Relaxed surfaces of Bi3InIr4O14 (R-3m)

Miller indices refer to the conventional cell with roughly a = 7.2 Å, c = 17.8 Å. A slab's termination, or an adsorbate's site, needn't be the most stable one. Unless it was free, the lattice is the bulk crystal's, which may come from another functional.

A (10-11) slab (6 Bi, 2 In, 8 Ir and 28 O atoms), relaxed in r2SCAN with the first 19 atoms held:
44
Lattice="7.2015 0 0 -3.5254 6.2796 0 0 0 24.8937" pbc="T T F"
O 5.293 1.117 10.035
Bi 0 2.108 10.74
In 3.601 2.108 10.74
Ir -1.763 5.248 10.74
Bi 1.838 5.248 10.74
O 1.908 3.099 11.444
O -1.833 3.495 11.726
O -3.238 6.111 11.733
O -0.269 6.167 11.726
O -0.288 1.918 13.216
O 3.945 1.906 13.161
O 1.863 5.592 13.216
Ir 0 0 13.705
Ir 3.601 0 13.705
Ir -1.763 3.14 13.705
Bi 1.838 3.14 13.705
O 1.813 0.688 14.194
O -0.269 4.373 14.249
O 3.964 4.362 14.194
O -3.218 6.1 7.342
O -1.801 3.57 7.364
O -0.319 6.103 7.364
Bi 5.27 1.131 7.768
Ir 1.75 1.001 7.9
Ir -0.048 4.244 7.899
Ir 3.66 4.264 7.9
O 0.23 2.263 8.353
O 3.317 2.274 8.396
O 1.815 4.971 8.353
O 1.841 0.759 9.819
O 3.915 4.303 9.819
O -0.255 4.365 9.814
O 4.002 0.086 15.637
O 5.56 2.748 15.637
O 6.936 0.155 15.672
O 1.751 3.19 15.932
In 0.01 4.21 16.579
Ir 5.409 1.049 16.671
Bi 1.72 1.03 16.762
Bi 3.62 4.276 16.762
O -1.637 5.174 17.398
O -0.21 1.924 17.556
O 4.032 1.855 17.63
O 1.896 5.521 17.556

A (0001) slab (6 Bi, 2 In, 8 Ir and 28 O atoms), relaxed in r2SCAN with the first 18 atoms held:
44
Lattice="7.2765 0 0 -3.6382 6.3016 0 0 0 24.6569" pbc="T T F"
Ir 0 0 10.597
Bi 3.638 0 10.597
Bi -1.819 3.151 10.597
Bi 1.819 3.151 10.597
O 3.638 2.101 11.438
O 0 1.743 11.578
O -2.128 5.43 11.578
O 2.128 5.43 11.578
O -1.548 3.307 13.079
O 1.548 3.307 13.079
O 0 5.989 13.079
Ir 0 2.101 13.522
In 3.638 2.101 13.522
Ir -1.819 5.251 13.522
Ir 1.819 5.251 13.522
O 1.548 0.894 13.965
O 5.728 0.894 13.965
O 3.638 4.514 13.965
O 0 1.731 7.24
O -2.139 5.436 7.24
O 2.139 5.436 7.24
In 0 4.201 7.617
Ir 1.763 1.018 7.741
Ir 5.513 1.018 7.741
Ir 3.638 4.266 7.741
O 3.638 0.308 8.129
O 2.086 2.997 8.129
O 5.191 2.997 8.129
O 1.541 0.89 9.648
O 5.736 0.89 9.648
O 3.638 4.523 9.648
O 0 4.201 9.753
O 0 2.46 15.447
O -1.508 5.072 15.447
O 1.508 5.072 15.447
O 3.638 2.101 15.564
Bi 1.797 1.038 16.429
Bi 5.479 1.038 16.429
Bi 3.638 4.226 16.429
Ir 0 4.201 16.481
O 0 0 17.186
O -1.487 3.343 17.365
O 1.487 3.343 17.365
O 0 5.918 17.365

A (10-14) slab (9 Bi, 3 In, 12 Ir and 42 O atoms), relaxed in r2SCAN with the first 32 atoms held:
66
Lattice="7.2765 0 0 0 10.2376 0 0 0 25.409" pbc="T T F"
O 3.638 8.994 10.83
O 3.638 1.675 10.863
Ir 1.819 2.533 10.92
Ir 5.457 2.533 10.92
O 3.638 5.937 10.921
Bi 1.819 7.652 10.92
Bi 5.457 7.652 10.92
O 0 9.367 10.92
O 0 3.391 10.978
O 0 6.309 11.01
O 1.51 1.276 12.414
O 5.767 1.276 12.414
O 2.09 3.875 12.395
O 5.186 3.875 12.395
Ir 0 0 12.721
Bi 3.638 0 12.721
In 0 5.119 12.721
Ir 3.638 5.119 12.721
O 2.09 6.362 13.047
O 5.186 6.362 13.047
O 1.51 8.962 13.027
O 5.767 8.962 13.027
O 0 3.928 14.431
O 0 0.871 14.521
Bi 1.819 2.586 14.521
Bi 5.457 2.586 14.521
O 3.638 4.301 14.52
O 0 6.846 14.463
Ir 1.819 7.705 14.521
Ir 5.457 7.705 14.521
O 3.638 1.244 14.611
O 3.638 8.563 14.579
O 0 0.784 7.397
O 3.638 1.024 7.446
O 0 3.72 7.355
O 3.638 4.151 7.414
Bi 1.825 2.389 7.453
Bi 5.451 2.389 7.453
O 2.157 6.258 8.872
O 5.12 6.258 8.872
O 1.536 8.991 8.944
O 5.741 8.991 8.944
Bi 0 5.022 9.053
Ir 3.638 5.081 9.081
Ir 0 10.148 9.109
In 3.638 10.186 9.138
O 1.519 1.259 9.406
O 5.758 1.259 9.406
O 2.128 3.737 9.397
O 5.149 3.737 9.397
O 2.076 6.322 15.82
O 5.2 6.322 15.82
O 1.564 9.045 15.843
O 5.713 9.045 15.843
Bi 0 5.396 16.265
Ir 0 10.094 16.347
In 3.638 10.074 16.331
Ir 3.638 5.273 16.413
O 1.473 0.708 17.246
O 5.803 0.708 17.246
O 2.242 4.389 17.335
O 5.035 4.389 17.335
O 3.638 1.905 17.46
Ir 1.823 2.551 17.47
Ir 5.454 2.551 17.47
O 0 3.078 17.487

A (10-17) slab (15 Bi, 5 In, 20 Ir and 70 O atoms), relaxed in r2SCAN with the first 42 atoms held:
110
Lattice="7.2765 0 0 -3.6382 15.8244 0 0 0 25.9234" pbc="T T F"
O 0 2.906 10.978
Ir 1.819 2.057 11.117
Ir 5.457 2.057 11.117
Ir 0 9.969 11.117
Bi 3.638 9.969 11.117
O 3.638 1.208 11.256
O -1.51 8.797 11.706
O 1.51 8.797 11.706
O 0 14.183 11.889
O 3.638 14.567 11.891
O 2.09 3.7 12.247
O 5.186 3.7 12.247
In 0 4.985 12.282
Ir 3.638 4.985 12.282
O 2.09 6.269 12.316
O 5.186 6.269 12.316
Bi -1.819 12.897 12.282
Bi 1.819 12.897 12.282
O 0 11.227 12.672
O 3.638 11.61 12.675
O 1.51 1.172 12.858
O 5.767 1.172 12.858
O 3.638 8.761 13.307
Ir 0 0 13.446
Bi 3.638 0 13.446
Ir -1.819 7.912 13.446
Ir 1.819 7.912 13.446
O 0 7.063 13.585
O -2.128 14.652 14.035
O 2.128 14.652 14.035
O 0 4.214 14.218
O 3.638 4.598 14.22
Bi 1.819 2.928 14.611
Bi 5.457 2.928 14.611
O -1.548 9.555 14.576
O 1.548 9.555 14.576
Ir 0 10.84 14.611
In 3.638 10.84 14.611
O -1.548 12.125 14.645
O 1.548 12.125 14.645
O 0 1.258 15.002
O 3.638 1.641 15.004
O 0 2.435 7.339
O 3.638 2.727 7.324
O -1.49 10.492 7.633
O 1.49 10.492 7.633
Bi 1.85 1.144 7.739
Bi 5.427 1.144 7.739
O -1.521 7.956 7.694
O 1.521 7.956 7.694
In 3.638 9.326 7.665
Ir 0 9.203 7.787
O 0 15.678 8.012
O 3.638 15.326 8.058
O 2.161 5.18 8.216
O 5.116 5.18 8.216
Bi 0 4.001 8.76
Ir 3.638 4.041 8.761
Ir -1.764 11.984 8.846
Ir 1.764 11.984 8.846
O 0 12.804 8.751
O 3.638 11.23 8.913
O 2.119 2.85 9.344
O 5.157 2.85 9.344
O 3.638 8.351 9.559
O 0 8.695 9.608
Bi 1.851 6.916 9.653
Bi 5.425 6.916 9.653
O 1.548 0.415 9.945
O 5.729 0.415 9.945
O -2.093 13.656 9.938
O 2.093 13.656 9.938
In 0 14.852 9.867
Ir 3.638 14.938 9.918
O 3.638 5.245 10.35
O 0 5.818 10.329
O -1.535 11.149 10.554
O 1.535 11.149 10.554
O 2.106 7.034 15.132
O 5.171 7.034 15.132
O 0 14.545 15.57
Ir -1.796 13.731 15.764
Ir 1.796 13.731 15.764
Bi 0 6.001 15.859
Ir 3.638 6.09 15.881
O 3.638 12.916 16.02
O 0 10.377 16.474
O 3.638 10.311 16.644
O 2.169 5.209 16.79
O 5.108 5.209 16.79
O -2.063 15.323 16.773
O 2.063 15.323 16.773
Ir 0 0.63 16.991
In 3.638 0.614 16.982
Bi -1.813 8.86 16.983
Bi 1.813 8.86 16.983
O 3.638 7.459 17.286
O 0 7.605 17.334
O 0 4.063 17.376
O -1.462 12.76 17.443
O 1.462 12.76 17.443
Ir 1.822 3.5 17.489
Ir 5.454 3.5 17.489
O 3.638 2.863 17.648
O 1.474 1.678 17.656
O 5.803 1.678 17.656
Ir 0 11.542 17.951
Bi 3.638 11.911 18.044
O -1.542 10.445 18.554
O 1.542 10.445 18.554

A (20-25) slab (15 Bi, 5 In, 20 Ir and 70 O atoms), relaxed in r2SCAN with the first 46 atoms held:
110
Lattice="7.2765 0 0 -3.6382 15.7212 0 0 0 28.0002" pbc="T T F"
O 1.548 3.454 11.741
O 5.728 3.454 11.741
O 0 13.493 11.919
O 3.638 13.835 12.092
O 2.128 5.99 12.318
O 5.148 5.99 12.318
Bi 0 7.302 12.311
Ir 3.638 7.302 12.311
O 2.128 8.613 12.305
O 5.148 8.613 12.305
Bi -1.819 15.162 12.311
Bi 1.819 15.162 12.311
O 3.638 0.768 12.531
O 0 1.111 12.704
O -1.548 11.149 12.882
O 1.548 11.149 12.882
O 3.638 3.602 13.231
Ir 1.819 4.424 13.484
Ir 5.457 4.424 13.484
Ir 0 12.284 13.484
In 3.638 12.284 13.484
O 0 5.246 13.737
O -1.548 13.42 14.086
O 1.548 13.42 14.086
O 3.638 7.737 14.264
O 0 8.079 14.436
O 1.51 2.858 14.65
O 5.767 2.858 14.65
O 1.51 0.234 14.662
O 5.767 0.234 14.662
Ir 0 1.546 14.656
Bi 3.638 1.546 14.656
Bi -1.819 9.406 14.656
Bi 1.819 9.406 14.656
O 3.638 10.734 14.876
O 0 11.076 15.048
O 2.09 5.393 15.226
O 5.186 5.393 15.226
O 3.638 13.567 15.575
In 0 6.529 15.828
Ir 3.638 6.529 15.828
Ir -1.819 14.389 15.828
Ir 1.819 14.389 15.828
O 0 15.211 16.081
O 2.09 7.664 16.43
O 5.186 7.664 16.43
O 3.638 9.203 7.355
O 0 9.41 7.433
Bi -1.809 10.746 7.746
Bi 1.809 10.746 7.746
O 3.638 12.044 7.97
O 0 12.521 8.1
O 2.097 6.836 8.349
O 5.18 6.836 8.349
Ir 3.638 7.966 8.82
In 0 8.008 8.874
O -2.085 9.2 9.404
O 2.085 9.2 9.404
O 0 3.525 9.617
O 3.638 3.798 9.673
Bi 1.861 5.112 9.931
Bi 5.416 5.112 9.931
O -1.505 11.658 9.922
O 1.505 11.658 9.922
Bi 3.638 12.998 9.883
Ir 0 13.052 9.926
O -1.471 14.237 9.981
O 1.471 14.237 9.981
O 0 6.46 10.257
O 3.638 6.818 10.41
O 1.549 1.191 10.687
O 5.727 1.191 10.687
O 0 9.338 10.943
Ir 0 2.326 11.119
In 3.638 2.33 11.131
Ir -1.819 10.165 11.163
Ir 1.819 10.165 11.163
O 3.638 11.04 11.366
O 0 1.959 16.694
O 3.638 2.342 16.83
Bi 1.826 3.706 16.927
Bi 5.451 3.706 16.927
O -1.566 10.259 16.872
O 1.566 10.259 16.872
Ir 0 11.568 16.869
Bi 3.638 11.658 16.988
O -1.482 12.813 16.958
O 1.482 12.813 16.958
O 0 5.188 17.509
O 3.638 5.332 17.508
O -2.09 15.367 17.458
O 2.09 15.367 17.458
O 0 7.879 17.889
In 3.638 0.57 18.145
Ir -1.877 8.692 18.054
Ir 1.877 8.692 18.054
Ir 0 0.588 18.154
O 3.638 9.51 18.298
O 1.478 1.307 19.169
O 5.798 1.307 19.169
O 2.135 7.281 19.311
O 5.141 7.281 19.311
Ir 3.638 6.035 19.446
Bi 0 6.106 19.45
O 3.638 2.409 19.665
Ir 1.825 3.044 19.795
Ir 5.452 3.044 19.795
O 0 3.595 19.947
O 2.192 4.883 20.003
O 5.085 4.883 20.003
